Relaxed structures from a DFT study of an adlayer of C2H5 on Rh(111)

They can include metastable forms and reference structures, such as a clean host or a free molecule. Learned potentials proposed many of the starting structures, and made any amorphous part.

A slab (C20H50Rh64), relaxed in rev-vdW-DF2 with the first 32 atoms held:
134
Lattice="10.7803 0 0 -5.3901 9.336 0 0 0 25" pbc="T T F"
Rh 0 1.556 6
Rh 2.695 1.556 6
Rh 5.39 1.556 6
Rh 8.085 1.556 6
Rh -1.347 3.89 6
Rh 1.347 3.89 6
Rh 4.043 3.89 6
Rh 6.738 3.89 6
Rh -2.695 6.224 6
Rh 0 6.224 6
Rh 2.695 6.224 6
Rh 5.39 6.224 6
Rh -4.043 8.558 6
Rh -1.348 8.558 6
Rh 1.348 8.558 6
Rh 4.043 8.558 6
Rh 1.347 0.778 8.2
Rh 4.043 0.778 8.2
Rh 6.738 0.778 8.2
Rh 9.433 0.778 8.2
Rh 0 3.112 8.2
Rh 2.695 3.112 8.2
Rh 5.39 3.112 8.2
Rh 8.085 3.112 8.2
Rh -1.347 5.446 8.2
Rh 1.347 5.446 8.2
Rh 4.043 5.446 8.2
Rh 6.738 5.446 8.2
Rh -2.695 7.78 8.2
Rh 0 7.78 8.2
Rh 2.695 7.78 8.2
Rh 5.39 7.78 8.2
Rh 2.679 4.667 10.348
Rh 2.69 0.007 10.366
Rh 5.378 0.009 10.398
Rh 8.09 0.002 10.359
Rh 1.339 2.346 10.381
Rh 4.059 2.335 10.37
Rh 6.716 2.337 10.377
Rh 9.425 2.342 10.382
Rh -2.677 4.675 10.377
Rh -0.006 4.671 10.402
Rh 5.383 4.687 10.368
Rh -1.34 7.007 10.374
Rh 1.339 7.008 10.357
Rh 4.058 7.003 10.402
Rh 6.718 6.991 10.364
Rh 5.39 9.328 10.372
Rh 0.019 1.534 12.542
Rh 2.689 1.594 12.508
Rh 8.054 1.588 12.505
Rh 4.04 3.927 12.481
Rh 6.733 3.865 12.486
Rh -2.692 6.195 12.494
Rh 2.729 6.228 12.479
Rh -4.14 8.548 12.494
Rh 1.305 8.607 12.487
Rh 1.354 3.928 12.646
Rh 0.066 6.279 12.636
Rh -1.461 8.557 12.64
Rh -1.35 3.872 12.66
Rh 3.98 8.603 12.661
Rh 5.322 1.575 13.058
Rh 5.431 6.111 13.168
H 7.016 4.124 14.241
H 2.917 2.178 14.333
H -3.021 6.932 14.266
H -3.649 8.617 14.289
H 1.848 8.782 14.332
C -2.681 8.011 14.359
H 7.537 1.399 14.515
H 3.217 4.343 14.454
C 2.12 4.506 14.53
H 2 5.604 14.523
H 2.858 7.379 14.546
H -0.106 8.068 14.543
C 2.917 8.472 14.476
C 0.08 1.575 14.609
C 3.941 1.831 14.688
H 0.317 2.634 14.659
H 5.266 4.106 14.748
C 6.143 4.749 14.668
H -1.06 6.601 14.686
C -0.046 6.977 14.68
H 4.907 7.883 14.743
H 9.787 1.46 14.751
C 6.474 1.554 14.821
C -1.399 4.227 14.764
H -0.409 4.673 14.802
H -2.1 5.066 14.768
H 3.843 0.768 14.898
H 6.433 2.596 15.113
C 5.197 6.902 15.103
H 6.199 6.998 15.513
H 1.921 0.995 15.611
C 0.842 0.849 15.678
H -4.734 9.112 15.693
C 3.333 9.039 15.838
H 8.552 0.773 15.944
C 1.651 3.975 15.875
C -2.358 8.089 15.874
H 1.05 8.98 15.891
C 6.158 0.678 16.029
C 4.144 2.588 16.015
H 8.293 2.726 15.985
H 1.844 2.914 15.999
C -1.615 3.387 16.02
H 3.817 3.62 15.963
H 0.592 4.123 16.05
H 3.211 6.573 15.959
C 6.707 4.953 16.087
H -3.164 5.56 16.119
C 0.519 6.709 16.069
H 4.377 8.87 16.073
C 4.253 6.352 16.158
H 1.607 6.681 16.167
H -1.911 7.16 16.238
H -1.673 8.897 16.154
H 5.109 0.66 16.309
H -0.759 2.771 16.295
H 4.3 5.27 16.283
H 5.164 2.62 16.392
H 6.959 3.968 16.491
H 0.126 5.785 16.503
H -3.275 8.236 16.461
H 2.769 8.544 16.643
H 0.527 1.227 16.675
H 2.171 4.5 16.696
H 0.18 7.513 16.744
H 3.542 2.106 16.805
H 6.01 5.378 16.805
H 6.697 1.049 16.919
H -1.767 4.074 16.873
H 4.488 6.796 17.143

A slab (C20H50Rh64), relaxed in rev-vdW-DF2 with the first 32 atoms held:
134
Lattice="10.7803 0 0 -5.3901 9.336 0 0 0 25" pbc="T T F"
Rh 0 1.556 6
Rh 2.695 1.556 6
Rh 5.39 1.556 6
Rh 8.085 1.556 6
Rh -1.347 3.89 6
Rh 1.347 3.89 6
Rh 4.043 3.89 6
Rh 6.738 3.89 6
Rh -2.695 6.224 6
Rh 0 6.224 6
Rh 2.695 6.224 6
Rh 5.39 6.224 6
Rh -4.043 8.558 6
Rh -1.348 8.558 6
Rh 1.348 8.558 6
Rh 4.043 8.558 6
Rh 1.347 0.778 8.2
Rh 4.043 0.778 8.2
Rh 6.738 0.778 8.2
Rh 9.433 0.778 8.2
Rh 0 3.112 8.2
Rh 2.695 3.112 8.2
Rh 5.39 3.112 8.2
Rh 8.085 3.112 8.2
Rh -1.347 5.446 8.2
Rh 1.347 5.446 8.2
Rh 4.043 5.446 8.2
Rh 6.738 5.446 8.2
Rh -2.695 7.78 8.2
Rh 0 7.78 8.2
Rh 2.695 7.78 8.2
Rh 5.39 7.78 8.2
Rh 2.684 4.665 10.344
Rh 2.662 0.005 10.371
Rh 5.382 0.01 10.365
Rh -1.342 2.334 10.372
Rh 4.064 2.336 10.367
Rh 6.726 2.333 10.381
Rh 1.35 2.352 10.385
Rh -2.682 4.672 10.373
Rh 0.003 4.675 10.4
Rh 5.388 4.689 10.364
Rh -1.345 6.995 10.358
Rh 1.343 6.999 10.355
Rh 4.059 7.002 10.417
Rh 6.712 7.006 10.409
Rh -5.386 9.332 10.391
Rh 2.723 9.331 10.361
Rh 0.031 1.561 12.534
Rh 2.707 1.596 12.505
Rh 8.068 1.58 12.496
Rh 4.046 3.925 12.462
Rh 6.734 3.86 12.502
Rh -2.712 6.2 12.505
Rh 2.715 6.228 12.486
Rh -1.358 8.606 12.466
Rh 1.342 8.608 12.46
Rh -1.344 3.861 12.631
Rh 1.331 3.957 12.674
Rh -0.044 6.295 12.685
Rh -4.044 8.532 12.69
Rh 4.006 8.582 12.671
Rh 5.348 1.575 13.092
Rh 5.418 6.104 13.212
H 2.919 2.142 14.248
H 6.927 3.972 14.25
H 2.506 5.785 14.323
H -1.991 8.395 14.387
H 1.947 8.909 14.368
H 3.102 4.173 14.49
C 2.144 4.723 14.486
H -3.032 6.988 14.472
C -3.055 8.102 14.536
H -0.07 8.202 14.477
H -0.027 0.118 14.633
C -0.043 1.203 14.552
C 6.061 4.646 14.644
H -2.21 5.048 14.642
H 2.913 7.492 14.632
C 2.988 8.576 14.562
H 7.445 1.404 14.655
H 9.72 1.557 14.718
C 3.917 1.762 14.661
H 5.166 4.022 14.695
C -1.437 4.27 14.681
H -0.492 4.805 14.73
C 0.04 7.124 14.687
H 3.786 0.706 14.896
C 6.383 1.491 14.947
H 1.104 6.987 14.891
H 4.932 7.854 14.897
C 5.128 6.828 15.169
H 6.265 2.516 15.276
H 1.108 2.836 15.297
H 1.881 1.269 15.407
C 0.94 1.788 15.498
H 6.13 6.796 15.556
H -1.773 6.501 15.786
H 8.319 2.742 15.895
C -1.614 3.434 15.93
H 3.804 3.591 15.89
C 1.578 4.759 15.919
C 3.377 9.118 15.949
C 3.975 2.524 15.999
H 0.543 4.438 16.007
C -0.75 6.826 15.961
C -3.365 8.461 16.008
H 1.033 8.884 15.993
C 6.053 0.562 16.116
H 8.558 0.843 16.088
C 6.591 4.8 16.082
H 3.164 6.717 16.138
H -0.733 2.861 16.195
H 7.471 5.447 16.163
C 4.178 6.342 16.242
H -4.383 8.818 16.182
H 4.428 8.974 16.211
H 4.986 0.461 16.323
H 4.096 5.257 16.324
H 1.626 5.768 16.338
H -2.674 9.221 16.397
H 6.886 3.814 16.455
H 0.619 1.667 16.555
H 4.907 2.423 16.554
H 2.156 4.118 16.595
H -0.287 6.062 16.589
H -0.81 7.738 16.577
H 3.181 2.144 16.662
H -3.228 7.583 16.657
H 2.807 8.582 16.722
H -1.788 4.114 16.785
H 5.85 5.155 16.794
H 6.51 0.963 17.04
H 4.536 6.709 17.224
